Relaxed crystal structures

Ba3Al3P5 (R-3c), relaxed in r2SCAN+rVV10:
{"group": "R-3c", "cell": {"a": 14.593, "c": 29.032}, "sites": [["Ba", "6a", 0, 0, 0.25], ["Ba", "12c", 0, 0, 0.1006], ["Ba", "36f", 0.0231, 0.473, 0.3262], ["Al", "18e", 0.2704, 0, 0.25], ["Al", "36f", 0.0311, 0.4763, 0.0485], ["P", "18e", 0.6347, 0, 0.25], ["P", "36f", 0.0416, 0.2269, 0.9303], ["P", "36f", 0.0634, 0.2018, 0.3116]]}

NaAlPH (P63mc), relaxed in r2SCAN+rVV10:
{"group": "P6_3mc", "cell": {"a": 3.853, "c": 10.65}, "sites": [["Na", "2b", "1/3", "2/3", 0], ["Al", "2a", 0, 0, 0.2368], ["P", "2b", "1/3", "2/3", 0.3095], ["H", "2a", 0, 0, 0.0808]]}

NaAlPH (P3m1), relaxed in r2SCAN+rVV10:
{"group": "P3m1", "cell": {"a": 3.829, "c": 5.452}, "sites": [["Na", "1a", 0, 0, 0], ["P", "1b", "1/3", "2/3", 0.3683], ["Al", "1c", "2/3", "1/3", 0.5146], ["H", "1c", "2/3", "1/3", 0.8208]]}
